Relaxed point defects in NbRuB2 (Pnma)

Each is one defect in a periodic cell, named by the atoms that it adds and removes. Nearby atoms may have rearranged, and its site needn't be the most stable one. Unless it was free, the lattice is the bulk crystal's, which may come from another functional.

One Nb vacancy (B32Nb15Ru16), relaxed in r2SCAN:
63
Lattice="5.5192 -5.1352 6.0693 -5.5192 -5.1352 6.0693 -5.5192 -5.1352 -6.0693" pbc="T T T"
Nb -5.56 -6.431 -4.182
B -3.636 -4.708 -3.201
B -7.445 -7.295 -2.818
Ru -3.779 -6.437 -1.954
Nb -8.204 -8.987 -1.163
Nb -2.675 -8.987 -1.187
Ru -6.529 -6.392 -1.061
Ru -1.025 -6.427 -1.075
Nb -2.788 -3.851 -1.129
Ru -1.025 -1.275 -1.075
B -4.704 -7.299 -0.219
B -4.689 -5.526 -0.24
B -6.339 -9.88 0.202
B -0.791 -9.859 0.229
B -6.339 -8.093 0.202
B -0.791 -8.114 0.229
B -0.84 -4.727 0.178
B -0.84 -2.976 0.178
Ru -4.501 -8.987 1.088
Nb -2.835 -6.417 1.144
Nb -5.586 -11.557 1.878
Nb -5.586 -6.417 1.878
Nb -0.041 -6.406 1.887
Ru -7.233 -8.987 1.956
Ru -1.751 -8.987 1.952
Ru -1.721 -3.851 1.951
B -3.558 -9.867 2.826
B -3.558 -8.106 2.826
B -3.557 -4.735 2.819
B 1.938 -4.731 2.775
B 1.938 -2.972 2.775
B 1.883 -8.13 2.868
B -7.46 -12.435 3.236
B -1.946 -10.672 3.247
B -1.946 -7.301 3.247
B -7.479 -10.67 3.256
B -7.479 -7.303 3.256
B -1.926 -5.543 3.252
Ru -3.775 -11.552 4.1
Nb -5.448 -8.987 4.107
Ru -3.775 -6.422 4.1
Ru 1.74 -6.401 4.115
Nb 0.088 -3.851 4.192
Nb -2.546 -8.987 4.961
Ru -1.01 -6.446 5.009
B -4.705 -10.687 5.829
B -4.705 -7.287 5.829
B 0.83 -7.312 5.829
B 0.815 -5.539 5.85
B -4.698 -12.437 5.855
B -4.698 -5.536 5.855
B -0.756 -9.853 6.246
B -0.756 -8.12 6.246
Ru -4.453 -14.122 7.144
Ru -4.488 -8.987 7.068
Ru 1.037 -8.987 7.138
Nb -2.821 -11.586 7.245
Nb -2.821 -6.387 7.245
Nb 2.684 -6.421 7.213
Ru -1.734 -8.987 8.006
B 1.962 -8.103 8.889
B -1.941 -10.673 9.305
Nb 0.078 -8.987 10.267
